Relaxed point defects in SrLaZnSi2Cu (P3m1)

Each is one defect in a periodic cell, named by the atoms that it adds and removes. Nearby atoms may have rearranged, and its site needn't be the most stable one. Unless it was free, the lattice is the bulk crystal's, which may come from another functional.

One Sr vacancy (Cu9La9Si18Sr8Zn9), relaxed in r2SCAN:
53
Lattice="6.3587 -3.6712 -8.7335 0 7.3424 -8.7335 0 0 26.2005" pbc="T T T"
Si 4.235 2.445 -11.038
Zn 4.24 2.448 -6.504
La 4.241 0.005 -4.265
La 2.125 3.67 -4.265
Si 2.121 -1.224 -2.41
Si 0 2.449 -2.41
Cu 4.232 -2.444 -2.263
Cu 2.093 1.208 -2.279
Si 4.241 2.449 -2.303
Cu 0 4.887 -2.263
Sr 4.169 0.005 -0.097
Sr 2.089 3.608 -0.097
Si 4.228 -2.441 2.239
Zn 2.077 -1.199 2.247
Zn 0 2.399 2.247
Si 0 4.882 2.239
Si 2.132 1.231 2.34
Zn 4.237 2.446 2.294
La 0 0 4.462
La 4.242 -0.004 4.468
La 2.118 3.676 4.468
Si 4.238 2.447 6.324
Si 2.124 -1.226 6.429
Si 0 2.453 6.429
Cu 4.238 -2.447 6.494
Cu 2.126 1.228 6.47
Cu 0 4.893 6.494
Sr 0 0 8.633
Sr 4.278 0.058 8.636
Sr 2.19 3.676 8.636
Si 4.232 -2.443 10.974
Zn 2.119 -1.223 10.963
Si 2.131 1.23 10.973
Zn 0 2.446 10.963
Zn 4.282 2.472 10.981
Si 0 4.886 10.974
La 0 0 13.212
La 4.234 -0.001 13.202
La 2.116 3.667 13.202
Cu 4.266 -2.463 15.188
Si 2.118 -1.223 15.163
Cu 2.121 1.225 15.227
Si 0 2.445 15.163
Cu 0 4.926 15.188
Sr 4.27 -0.063 17.37
Sr 0 0 17.398
Sr 2.08 3.73 17.37
Si 2.127 1.228 19.708
Si 4.226 -2.44 19.807
Zn 2.122 -1.225 19.761
Zn 0 2.45 19.761
Si 0 4.88 19.807
La 0 0 21.939

One La vacancy (Cu9La8Si18Sr9Zn9), relaxed in r2SCAN:
53
Lattice="6.3587 -3.6712 -8.7335 0 7.3424 -8.7335 0 0 26.2005" pbc="T T T"
Si 4.263 2.461 -11.009
Zn 4.235 2.445 -6.435
La 4.266 -0.054 -4.272
La 2.086 3.721 -4.272
Si 2.111 -1.219 -2.354
Si 0 2.438 -2.354
Si 4.227 2.441 -2.36
Cu 4.272 -2.467 -2.257
Cu 2.122 1.225 -2.293
Cu 0 4.933 -2.257
Sr 4.23 -0.022 -0.094
Sr 2.096 3.675 -0.094
Si 2.15 1.241 2.148
Zn 4.238 2.447 2.213
Si 4.221 -2.437 2.309
Zn 2.041 -1.178 2.286
Zn 0 2.357 2.286
Si 0 4.874 2.309
La 4.179 0.004 4.462
La 2.093 3.617 4.462
Si 4.248 2.452 6.379
Cu 4.238 -2.447 6.468
Si 2.096 -1.21 6.458
Cu 2.086 1.205 6.477
Si 0 2.42 6.458
Cu 0 4.894 6.468
Sr 0 0 8.641
Sr 4.224 0.019 8.64
Sr 2.128 3.649 8.64
Si 4.242 -2.449 11.006
Zn 2.124 -1.226 11.032
Si 2.138 1.234 11.042
Zn 0 2.452 11.032
Zn 4.318 2.493 11.02
Si 0 4.898 11.006
La 0 0 13.179
La 4.273 0.05 13.195
La 2.18 3.675 13.195
Si 2.131 -1.231 15.107
Si 0 2.461 15.107
Cu 4.236 -2.446 15.174
Cu 2.121 1.224 15.201
Cu 0 4.892 15.174
Sr 0 0 17.343
Sr 4.263 0.003 17.373
Sr 2.134 3.69 17.373
Si 4.209 -2.43 19.615
Si 0 4.86 19.615
Zn 2.12 -1.224 19.68
Si 2.117 1.222 19.739
Zn 0 2.449 19.68
La 0 0 21.876
Sr 0 0 26.105

One Cu vacancy (Cu8La9Si18Sr9Zn9), relaxed in r2SCAN:
53
Lattice="6.3587 -3.6712 -8.7335 0 7.3424 -8.7335 0 0 26.2005" pbc="T T T"
Si 4.238 2.447 -11.063
Cu 6.354 1.213 -11.009
Cu 4.227 4.896 -11.009
Zn 4.256 2.457 -6.499
La 4.214 0.014 -4.326
La 2.12 3.643 -4.326
Si 2.12 -1.203 -2.312
Si 6.215 -1.141 -2.313
Cu 2.12 1.224 -2.281
Cu 6.352 1.234 -2.276
Si 0.018 2.437 -2.312
Si 4.221 2.437 -2.312
Cu 4.244 4.884 -2.276
Si 2.12 5.952 -2.313
Sr 4.221 0.01 -0.075
Sr 2.12 3.65 -0.075
Sr 6.355 3.669 -0.11
Si 4.243 -2.441 2.261
Zn 2.12 -1.223 2.288
Zn 6.353 -1.221 2.275
Si 2.12 1.224 2.322
Si 6.355 1.217 2.261
Zn 0 2.447 2.288
Zn 4.239 2.447 2.288
Si 0.007 4.895 2.261
Si 4.232 4.895 2.261
Zn 2.12 6.113 2.275
La 0.035 0.02 4.524
La 4.204 0.02 4.524
La 2.12 3.63 4.524
Si 4.383 2.531 6.42
Sr 0.044 0.025 8.593
Sr 4.195 0.025 8.593
Sr 2.12 3.62 8.593
Zn 6.342 -1.214 10.968
Si 2.12 1.224 10.983
Si 6.355 1.23 10.995
Zn 4.244 2.45 11.009
Si 4.243 4.888 10.995
Zn 2.12 6.099 10.968
La -0.001 0 13.207
La 4.24 0 13.207
La 2.12 3.672 13.207
Si 2.12 -1.222 15.137
Si 0.001 2.447 15.137
Cu 4.246 -2.438 15.191
Cu 2.12 1.224 15.18
Cu 0.012 4.896 15.191
Sr 4.243 -0.002 17.357
Sr 2.12 3.675 17.357
Si 2.12 1.224 19.698
La 0.025 0.014 21.874
Sr 0.018 0.01 26.126

One Zn vacancy (Cu9La9Si18Sr9Zn8), relaxed in r2SCAN:
53
Lattice="6.3587 -3.6712 -8.7335 0 7.3424 -8.7335 0 0 26.2005" pbc="T T T"
Si 4.258 2.443 -11.061
Sr 4.305 -0.038 -8.754
Zn 4.252 2.468 -6.476
La 4.303 -0.037 -4.379
La 2.117 3.67 -4.278
Cu 4.246 -2.443 -2.289
Si 2.126 -1.205 -2.327
Cu 2.127 1.219 -2.279
Si 0 2.447 -2.304
Si 4.226 2.433 -2.327
Cu 0 4.904 -2.279
Cu 4.217 4.882 -2.26
Si 2.101 6.115 -2.327
Sr 4.237 0.001 -0.101
Sr 0 7.34 -0.101
Sr 0 0.076 -0.02
Sr 2.054 3.633 -0.02
Si 4.24 -2.447 2.258
Zn 2.144 -1.223 2.257
Si 2.167 1.196 2.304
Zn 4.251 2.426 2.257
Si 0 4.949 2.304
Si 4.237 4.894 2.26
La 0 0.073 4.354
La 2.056 3.635 4.354
La 4.243 -0.002 4.471
Cu 2.113 1.228 6.445
Si 0 2.447 6.418
Si 4.233 2.466 6.406
Cu 0 4.887 6.445
Si 2.133 6.104 6.406
Cu 4.231 4.89 6.455
Sr 4.231 0.004 8.625
Sr 2.122 3.672 8.633
Sr 0 7.333 8.625
Zn 2.107 -1.203 10.991
Si 2.119 1.224 10.991
Zn 0 2.447 10.986
Zn 4.215 2.448 10.991
Si 0 4.894 10.991
Si 4.192 4.868 11.038
Zn 2.108 6.097 10.991
La 0 0.005 13.205
La 4.241 -0.001 13.189
La 2.116 3.669 13.205
Si 0 2.447 15.148
Cu 2.141 1.211 15.207
Cu 0 4.92 15.207
Sr 2.127 3.676 17.359
Si 2.122 1.222 19.727
Zn 0 2.447 19.71
Si 0 4.898 19.727
La 0 0.002 21.923

One Si vacancy (Cu9La9Si17Sr9Zn9), relaxed in r2SCAN:
53
Lattice="6.3587 -3.6712 -8.7335 0 7.3424 -8.7335 0 0 26.2005" pbc="T T T"
Si 4.257 2.412 -11.059
Cu 4.023 4.77 -11.027
Zn 4.245 2.447 -6.473
La 4.234 0.003 -4.271
La 2.113 3.667 -4.289
La 0 7.337 -4.271
Si 2.098 -1.19 -2.326
Cu 2.111 1.229 -2.308
Si 0 2.447 -2.332
Si 4.2 2.449 -2.326
Cu 0 4.885 -2.308
Si 2.101 6.084 -2.326
Sr 4.23 0.005 -0.139
Sr 2.1 3.66 -0.096
Sr 0 7.331 -0.139
Si 4.241 -2.447 2.212
Zn 2.122 -1.219 2.26
Si 2.119 1.224 2.272
Zn 0 2.447 2.344
Zn 4.236 2.443 2.26
Si 0 4.895 2.272
Si 4.23 4.89 2.274
Zn 2.114 6.118 2.26
La 4.269 -0.017 4.418
La 2.124 3.674 4.462
Cu 4.244 -2.444 6.437
Cu 2.336 1.099 6.44
Si 4.26 2.481 6.408
Cu 0 5.145 6.44
Sr 4.261 -0.013 8.648
Sr 2.129 3.677 8.594
Si 2.118 1.225 10.946
Zn 0 2.447 10.935
Si 0 4.893 10.946
Zn 4.237 2.453 10.993
Zn 2.123 6.114 10.993
La 0 0.034 13.152
La 4.246 -0.004 13.178
La 2.09 3.654 13.152
Si 2.159 -1.222 15.141
Si 0 2.447 15.136
Cu 4.248 -2.443 15.159
Cu 2.114 1.227 15.17
Cu 0 4.889 15.17
Sr 0 0.025 17.382
Sr 4.259 -0.012 17.371
Sr 2.098 3.659 17.382
Si 4.239 -2.447 19.739
Si 2.128 1.219 19.741
Zn 0 2.447 19.741
Si 0 4.905 19.741
La 0 0.008 21.912
Sr 0 0.023 26.105
